Relaxed structures: amorphous Y70Al11Zr10Hf9 oxide

A learned potential made each cell by melting and quenching, and DFT then relaxed it at 0 K.

A cell of the glass, with its volume free (Al4Hf3O59Y26Zr4), relaxed in r2SCAN+rVV10:
96
Lattice="10.8555 0 0 0 10.8555 0 0 0 10.8555" pbc="T T T"
O 5.225 9.34 0.097
O 5.347 1.189 0.193
O 8.513 4.287 0.179
O 9.126 6.907 0.478
Y 7.392 8.433 0.463
O 8.464 1.688 0.67
Al 10.762 6.25 0.744
Y 3.593 2.994 0.812
Zr 10.217 3.123 0.76
O 6.41 6.481 0.792
Y 1.692 8.811 0.855
O 2.59 0.386 0.996
O 8.914 9.87 1.27
O 1.299 2.995 1.495
O 6.252 3.911 1.663
Zr 7.88 5.378 1.818
O 3.232 4.872 1.864
Y 4.522 6.529 1.866
Y 4.619 10.649 1.856
O 10.135 4.919 1.977
O 0.812 7.032 2.129
O 3.488 8.534 2.268
Zr 8.278 0.639 2.452
O 0.744 9.748 2.544
Y 1.2 1.065 2.698
O 9.973 1.992 2.722
O 6.584 10.204 2.693
O 4.231 1.789 2.943
Y 1.282 4.767 2.933
O 8.069 7.226 2.919
Y 9.791 8.615 3.01
Y 5.787 3.46 3.697
O 7.799 4.585 3.76
O 7.275 1.731 3.879
O 5.359 5.922 3.879
O 1.726 2.729 4.146
Y 2.083 8.468 4.066
O 9.115 10.456 4.111
Y 9.195 3.069 4.678
O 1.903 10.695 4.74
O 10.844 4.521 4.856
O 2.126 5.805 4.894
Y 7.308 6.53 4.854
Y 3.415 1.471 5.008
O 0.015 8.287 5.001
Y 6.79 10.416 4.988
O 3.996 3.625 5.482
O 3.665 8.156 5.491
O 4.811 0.028 5.714
Hf 1.78 3.892 5.765
Y 4.126 6.045 5.787
O 7.454 8.456 5.916
Y 10.709 10.575 5.909
O 10.266 1.839 6.194
Y 10.828 6.411 6.218
O 7.463 2.982 6.311
O 8.766 5.489 6.387
O 6.12 5.696 6.677
O 7.541 0.03 6.975
O 2.166 2.298 6.957
Al 7.423 4.576 7.012
Y 3.473 9.652 7.029
Al 7.652 1.69 7.51
O 0.729 4.64 7.485
O 1.626 7.305 7.647
O 1.379 10.254 7.578
O 3.693 5.156 7.849
Zr 8.012 8.856 7.819
O 9.779 7.48 8.009
O 9.766 9.933 7.987
Y 0.111 2.649 8.136
Y 4.075 2.894 8.161
O 5.095 8.924 8.387
O 3.895 0.573 8.515
O 6.206 1.819 8.552
O 8.879 2.045 8.693
O 7.338 4.535 8.746
Hf 0.547 8.69 8.678
Y 5.535 5.856 9.08
Y 1.986 5.662 9.16
O 7.35 7.379 9.162
Y 9.002 5.859 9.345
Hf 5.61 0.04 9.405
O 2.647 9.191 9.636
O 7.482 10.015 9.577
Y 2.025 0.586 9.744
O 2.526 2.832 9.665
Al 4.186 8.453 9.836
O 4.928 3.957 10.019
Y 9.371 0.224 10.074
O 0.108 1.785 10.2
O 0.105 4.827 10.346
O 3.876 6.809 10.303
O 0.781 7.262 10.309
O 0.338 9.942 10.31
Y 6.869 2.971 10.466

A cell of the glass, with its volume free (Al4Hf4O64Y28Zr4), relaxed in r2SCAN+rVV10:
104
Lattice="11.2383 0 0 0 11.2383 0 0 0 11.2383" pbc="T T T"
O 1.944 10.297 0.022
Y 9.154 10.578 0.023
O 4.283 1.148 0.195
O 9.856 1.608 0.225
O 7.881 7.082 0.154
Zr 3.735 3.186 0.482
O 0.222 3.958 0.704
Y 6.476 1.374 1.108
Y 0.949 0.783 1.254
O 8.848 4.837 1.308
O 5.853 8.726 1.35
Y 3.882 10.007 1.277
O 3.348 5.07 1.499
O 3.017 8.011 1.637
Zr 9.807 3.105 1.743
O 10.661 10.302 1.66
O 7.89 10.923 1.848
O 2.405 2.509 1.856
Y 0.727 8.507 1.853
O 5.165 2.92 1.992
Zr 8.014 6.563 2.093
O 6.21 5.793 2.164
O 10.415 6.727 2.311
O 8.064 2.342 2.637
Y 1.599 4.392 2.63
O 5.292 0.012 2.652
O 2.323 11.01 2.713
O 10.909 1.681 2.846
Y 4.448 6.845 2.967
Hf 6.683 9.693 2.988
O 8.214 8.318 3.11
Y 3.75 1.615 3.445
Y 9.313 0.416 3.515
Y 6.547 3.926 3.471
O 10.776 4.128 3.543
Al 10.107 5.703 3.777
O 8.338 5.588 3.978
O 2.638 5.969 4.026
O 0.703 8.592 4.019
O 5.222 8.677 4.023
O 2.254 3.281 4.46
O 7.645 10.389 4.645
O 4.908 2.994 4.733
O 5.334 5.588 4.657
Y 1.425 10.564 4.723
Y 9.673 8.468 4.848
O 10.712 6.525 5.159
O 10.384 10.456 5.201
O 3.423 0.515 5.337
Hf 3.624 4.632 5.323
Y 0.31 3.235 5.601
Y 1.634 7.265 5.628
O 8.816 1.425 5.692
O 7.15 3.751 5.732
Y 4.672 9.943 5.723
O 2.68 9.166 5.91
O 0.702 1.103 6.038
Y 7.102 5.957 5.969
Al 7.798 0.027 6.141
O 1.212 5.113 6.43
Al 8.464 2.928 6.528
O 8.573 7.472 6.511
O 6.143 0.367 6.576
O 9.759 4.036 6.626
O 3.61 6.169 6.704
Y 5.583 2.451 6.823
O 3.679 3.455 7.044
Y 2.544 1.441 7.14
Y 10.488 5.934 7.438
O 0.077 8.055 7.486
O 5.591 9.034 7.48
O 8.482 10.508 7.541
Y 10.662 11.216 7.516
O 7.527 2.488 7.975
O 1.193 2.92 8.034
O 6.432 5.773 8.04
Y 2.421 4.88 8.268
Y 4.747 7.258 8.255
O 4.305 0.982 8.469
Y 8.801 8.488 8.467
O 1.684 10.941 8.456
O 10.124 1.642 8.791
Y 6.093 10.727 8.839
O 2.693 7.185 9.069
O 9.213 6.464 9.216
O 0.454 5.05 9.339
Y 1.114 8.794 9.324
O 10.319 9.754 9.548
Hf 8.355 2.255 9.779
Zr 0.161 3.007 9.757
Hf 3.056 0.254 9.949
O 9.4 3.944 10.035
Y 7.285 5.312 10.01
O 7.33 9.196 9.989
O 3.495 4.456 10.169
O 4.437 9.983 10.219
O 7.428 0.568 10.417
O 5.332 6.93 10.415
O 1.77 1.852 10.563
O 6.843 3.227 10.763
Y 10.428 5.847 11.054
Y 3.086 6.548 11.12
O 0.813 7.386 11.146
Al 6.453 8.124 11.061

A cell of the glass, with its volume free (Al5Hf3O62Y27Zr4), relaxed in r2SCAN+rVV10:
101
Lattice="11.2023 0 0 0 11.2023 0 0 0 11.2023" pbc="T T T"
O 7.616 3.866 0.024
Y 2.987 5.926 0.028
O 9.47 9.716 0.007
O 6.262 1.639 0.116
O 9.198 1.639 0.166
O 9.92 6.322 0.334
O 0.998 9.196 0.438
Y 5.52 3.765 0.472
O 0.819 2.419 0.717
Y 10.806 0.342 0.814
O 7.456 6.282 1.308
Y 5.518 11.143 1.373
O 1.374 4.713 1.845
O 9.98 4.225 1.886
Y 8.183 2.519 1.985
O 4.015 5.705 1.992
Al 0.307 3.188 2.341
Hf 9.215 6.267 2.288
O 6.29 3.661 2.403
Y 1.23 8.953 2.489
O 7.507 0.297 2.685
Y 5.875 6.934 2.678
O 5.874 9.277 2.717
O 3.224 9.902 2.704
O 0.65 11.052 2.744
O 10.182 1.863 2.806
O 4.744 1.343 2.948
Al 2.501 5.503 2.926
O 10.312 7.953 2.897
O 1.772 7.016 3.387
Y 2.742 0.75 3.579
Y 8.397 9.529 3.604
O 1.316 2.547 3.687
O 7.817 7.369 3.655
Al 4.449 9.334 3.782
Y 4.994 3.563 4.146
O 9.474 5.5 4.202
Zr 11.018 0.95 4.448
O 2.985 4.758 4.443
O 5.916 5.573 4.437
Y 6.217 0.61 4.528
O 4.706 7.894 4.694
Y 0.06 6.732 4.841
O 6.932 2.605 4.875
O 9.727 10.772 4.983
O 4.473 10.496 5.112
Zr 7.719 5.871 5.219
O 3.519 2.075 5.344
O 1.544 11.124 5.293
O 7.276 10.069 5.375
Y 1.799 3.444 5.814
Y 3.763 6.327 5.928
O 11.079 2.26 6.004
O 1.806 7.567 6.195
O 0.205 5.097 6.336
O 10.285 8.058 6.298
Y 5.79 8.905 6.522
O 5.185 4.141 6.554
O 7.557 7.312 6.559
O 8.174 4.521 6.669
Y 3.623 0.474 6.819
Y 0.725 9.569 6.754
O 6.051 0.963 6.912
Zr 6.789 2.957 6.884
Y 8.52 0.008 7.027
Y 10.08 3.66 7.392
O 2.651 5 7.452
Al 8.982 7.815 7.471
O 4.861 7.189 7.564
O 8.562 2.137 7.754
O 10.517 11.032 7.778
Y 0.995 6.44 7.957
O 1.956 11.018 8.025
O 8.259 9.317 8.081
O 4.686 9.976 8.256
Al 0.524 0.765 8.544
O 3.652 1.983 8.616
Y 4.317 4.18 8.584
O 9.74 6.843 8.733
O 0.809 2.508 8.786
O 0.962 8.544 8.788
O 6.263 3.017 8.972
O 7.659 0.373 9.274
Y 5.428 0.679 9.386
O 9.481 3.993 9.518
Y 5.197 7.89 9.585
Hf 8.102 2.378 9.89
O 7.33 7.779 9.969
Y 2.396 9.811 9.999
O 1.079 5.922 10.139
Hf 7.876 9.725 10.065
O 0.861 0.339 10.243
O 5.064 5.645 10.223
Zr 2.329 1.981 10.327
Y 8.115 5.821 10.324
Y 10.822 8.001 10.473
O 3.317 3.691 10.749
O 3.412 7.98 10.723
O 6.001 9.979 10.749
O 3.574 0.473 10.927
Y 11.028 4.36 11.049

A cell of the glass, with its volume free (Al4Hf4O64Y28Zr4), relaxed in r2SCAN+rVV10:
104
Lattice="11.1676 0 0 0 11.1676 0 0 0 11.1676" pbc="T T T"
O 0.818 1.501 0.016
Y 8.841 5.764 0.041
O 10.931 4.715 0.19
Zr 1.663 5.465 0.225
O 3.74 9.886 0.291
O 6.202 0.832 0.63
Hf 11.129 8.609 0.598
O 10.09 10.303 0.554
Hf 8.204 11.002 0.591
Y 5.385 6.634 0.916
Hf 2.153 11.133 0.982
O 8.348 3.803 1.099
Y 10.236 2.594 1.207
Y 4.396 2.581 1.257
O 7.35 9.553 1.683
O 7.483 6.404 1.777
O 8.773 1.134 2.028
Y 5.292 10.259 1.985
O 1.949 5.795 2.145
O 1.542 9.438 2.055
O 3.634 0.537 2.274
O 4.898 4.971 2.264
O 10.403 7.849 2.364
O 4.801 8.168 2.376
O 0.794 0.867 2.77
Y 7.052 4.405 2.847
O 2.839 2.945 2.957
Y 8.231 8.123 3.007
O 5.81 2.441 3.113
O 10.706 3.539 3.146
Y 0.318 6.237 3.583
Zr 3.451 4.817 3.673
Y 0.153 10.054 3.711
Y 3.195 8.572 3.821
Y 7.693 0.919 3.85
Zr 1.098 2.481 3.974
O 9.171 10.079 3.987
O 5.864 10.834 4.065
O 9.53 5.613 4.247
Y 4.164 1.41 4.322
O 8.149 3.025 4.261
O 3.378 6.553 4.608
O 1.14 8.115 4.572
Al 9.631 3.858 4.735
O 1.539 4.602 4.722
O 6.691 5.415 4.894
O 3.247 10.526 4.939
O 7.621 8.29 5.103
O 4.31 4.024 5.34
O 2.269 1.88 5.593
O 10.804 2.731 5.571
O 0.011 11.011 5.802
O 8.604 0.706 6.016
Y 6.674 3.502 5.963
Zr 8.908 9.655 6.029
O 5.575 1.549 6.138
Y 8.527 6.455 6.063
O 4.137 8.312 6.122
Y 5.343 10.041 6.104
Y 5.082 6.293 6.201
Al 10.272 1.269 6.38
O 8.821 4.23 6.444
O 10.032 8.075 6.359
Y 1.975 7.158 6.487
Y 2.263 3.876 6.755
Y 2.064 10.783 6.819
O 0.404 5.906 7.335
O 7.201 9.892 7.263
O 3.372 5.716 7.544
O 6.786 6.879 7.473
Al 4.845 1.627 7.73
O 4.172 11.154 7.816
O 6.084 4.472 7.888
O 1.667 8.749 7.934
O 9.999 1.718 8.049
Y 10.204 4.179 8.171
Y 8.078 0.515 8.312
O 3.667 2.806 8.301
O 9.684 9.943 8.289
O 9.029 6.309 8.413
O 1.458 0.747 8.54
Y 10.687 7.786 8.508
O 1.093 3.595 8.621
Al 7.356 5.512 8.643
O 6.196 1.57 8.877
Y 7.155 8.382 9.073
Y 4.382 4.761 9.377
O 5.067 8.801 9.373
O 8.35 4.208 9.493
Y 10.863 0.139 9.68
Hf 2.1 2.249 9.703
Y 2.921 8.45 9.889
O 7.317 10.353 10.005
Y 5.1 10.939 9.982
O 6.778 6.363 10.157
O 8.972 1.299 10.444
Y 7.23 2.744 10.64
O 1.039 7.251 10.568
O 9.624 7.823 10.629
O 1.218 9.89 10.626
O 3.586 6.425 10.702
O 3.47 1.203 10.827
O 2.767 3.843 10.909
O 5.506 3.888 11.04

A cell of the glass, with its volume free (Al4Hf3O62Y28Zr4), relaxed in r2SCAN+rVV10:
101
Lattice="11.1956 0 0 0 11.1956 0 0 0 11.1956" pbc="T T T"
O 6.938 5.095 0.093
O 1.508 7.559 0.146
O 2.031 0.934 0.22
Y 5.091 3.991 0.397
O 9.008 10.57 0.926
O 9.45 5.973 1.013
O 4.344 2.08 1.069
O 8.915 3.149 1.094
Y 8.557 8.067 1.12
Y 5.102 8.562 1.099
O 0.557 10.085 1.083
O 0.93 2.8 1.641
Hf 0.419 0.81 1.685
O 3.323 4.795 1.694
O 4.386 10.611 1.734
Hf 0.919 8.253 1.915
Y 10.966 4.591 1.963
Y 5.908 1.019 2.282
Y 7.768 4.939 2.312
O 6.121 3.375 2.532
O 6.898 9.247 2.548
Y 2.899 2.778 2.74
O 2.703 8.491 2.731
O 10.218 8.525 2.691
O 5.231 7.086 2.757
O 0.872 6.349 2.867
O 1.805 0.579 3.101
O 8.033 6.993 3.153
Y 8.875 10.438 3.191
O 10.362 0.871 3.31
O 9.58 4.538 3.631
Y 3.356 6.305 3.557
O 7.57 1.024 3.71
Al 6.564 7.85 3.668
Y 3.398 10.418 3.705
O 4.372 1.323 3.786
Al 5.676 3.741 4.244
Y 10.107 6.829 4.214
O 3.988 4.178 4.299
O 6.895 4.936 4.523
Y 8.798 2.79 4.85
O 1.783 2.76 4.856
O 5.078 9.905 4.933
Y 0.601 0.872 5.011
O 0.038 8.44 5.342
O 8.418 9.98 5.27
O 6.218 7.507 5.39
O 3.349 7.349 5.531
Y 6.736 0.131 5.663
Y 3.711 2.209 5.741
O 5.905 2.642 5.678
Al 7.119 6.031 5.918
O 2.56 0.31 5.999
O 10.568 2.362 6.017
O 8.719 6.917 6.019
O 0.199 5.619 6.078
O 8.531 4.259 6.511
Zr 4.777 8.629 6.502
O 8.065 1.523 6.718
Y 1.454 7.421 6.693
Y 9.771 9.172 6.726
Y 0.994 3.693 6.815
O 11.188 10.916 6.977
O 3.132 3.434 7.421
Zr 9.683 5.656 7.379
O 5.976 10.295 7.418
O 6.453 5.502 7.473
O 2.87 9.231 7.462
Y 6.893 3.285 7.676
O 10.671 7.549 7.915
Hf 1.872 11.133 7.909
Y 9.819 1.467 7.967
O 0.943 1.772 8.338
O 5.197 8.018 8.419
O 10.717 4.233 8.513
O 1.912 6.584 8.841
Al 3.794 2.864 8.917
O 3.538 1.056 8.99
O 8.714 6.13 9.161
O 9.006 10.79 9.183
O 8.406 2.629 9.343
O 5.42 3.339 9.363
O 1.166 9.945 9.42
Y 6.346 6.474 9.498
Y 3.115 8.316 9.469
Y 6.469 10.033 9.481
Y 11.085 6.785 9.893
O 2.975 3.621 10.273
Y 0.979 2.693 10.366
O 4.398 9.78 10.447
Y 9.028 4.442 10.501
Zr 10.593 10.233 10.468
O 4.383 6.718 10.789
O 10.041 8.394 10.777
O 10.641 1.151 10.92
O 6.852 8.3 10.85
O 0.343 4.783 10.976
Y 2.505 5.613 11.034
Zr 3.894 0.473 11.082
O 6.282 0.55 11.053
Y 8.388 1.302 11.138

A cell of the glass, with its volume free (Al5Hf4O62Y27Zr3), relaxed in r2SCAN+rVV10:
101
Lattice="11.1664 0 0 0 11.1664 0 0 0 11.1664" pbc="T T T"
Al 8.742 0.008 0.167
Y 9.29 3.262 0.219
O 8.205 7.513 0.155
O 0.504 0.766 0.375
Hf 4.188 2.95 0.408
Y 0.362 9.806 0.44
O 7.12 10.577 0.445
Y 1.302 4.853 0.589
O 5.393 6.704 0.745
O 4.658 9.476 0.803
O 2.277 2.752 1.169
O 7.97 4.91 1.229
Zr 9.461 6.475 1.394
Y 6.546 8.472 1.392
O 2.618 6.461 1.466
O 8.015 2.067 1.628
O 2.085 9.155 1.622
O 9.62 10.858 1.701
O 10.806 3.285 1.842
O 10.515 8.297 1.77
O 4.727 0.993 1.908
O 4.81 3.845 2.148
O 0.028 5.834 2.447
Y 6.872 0.535 2.633
Y 11.112 1.181 2.566
Y 4.453 6.07 2.721
Y 3.64 10.178 2.74
Y 7.006 3.637 2.81
Y 1.343 7.602 2.993
O 7.524 9.698 3.012
O 8.414 7.193 3.173
Y 3.184 2.404 3.327
O 5.14 8.208 3.255
O 2.016 0.565 3.405
Zr 9.559 9.343 3.375
Zr 10.871 4.196 3.682
O 8.783 4.443 4.015
O 1.757 3.882 4.08
O 6.23 5.439 4.115
O 10.517 10.882 4.163
O 7.305 1.901 4.318
Al 7.901 5.953 4.294
O 2.781 6.396 4.27
O 2.562 9.171 4.336
O 10.604 2.35 4.402
O 11.033 8.314 4.492
O 5.516 10.996 4.674
Y 6.456 9 4.812
O 4.508 2.797 4.961
Y 1.213 10.598 5.282
O 8.612 9.15 5.358
O 11.052 5.224 5.511
Hf 5.768 1.625 5.743
Hf 1.995 5.093 5.704
Y 9.005 2.513 5.785
Y 3.275 7.885 5.894
O 8.039 6.353 5.978
Y 10.126 7.18 6.07
O 1.917 1.208 6.421
O 5.407 7.946 6.438
O 3.875 5.531 6.516
O 6.988 3.219 6.595
Y 6.063 5.289 6.575
O 1.483 6.87 6.676
Al 8.755 10.096 6.809
O 8.658 0.672 6.974
O 2.351 9.583 7.107
Al 1.086 2.368 7.44
O 10.505 2.678 7.528
O 1.769 3.99 7.497
O 10.34 9.675 7.541
O 5.164 1.317 7.629
O 7.481 9.446 7.869
Y 3.162 0.245 8.159
O 10.211 6.971 8.293
Hf 5.606 8.503 8.324
Y 1.086 8.123 8.414
Y 10.212 0.613 8.708
O 5.657 4.619 8.689
Y 3.344 5.271 8.7
Y 6.865 2.689 8.777
O 1.207 1.243 8.881
Y 10.783 4.848 8.903
O 3.971 7.41 8.934
O 6.858 7.197 9.08
O 4.75 10.111 9.103
Y 8.781 8.279 9.291
O 8.403 4.189 9.517
O 1.461 6.125 9.631
O 1.739 9.204 10.085
O 8.78 1.381 10.167
O 9.687 10.07 10.241
O 0.493 3.313 10.275
O 3.294 1.374 10.362
Y 6.738 5.586 10.497
Al 1.532 1.87 10.667
O 5.873 2.334 10.673
O 3.536 4.535 10.709
Y 5.174 0.121 10.864
O 10.348 5.487 11.057
Y 3.3 7.934 11.123
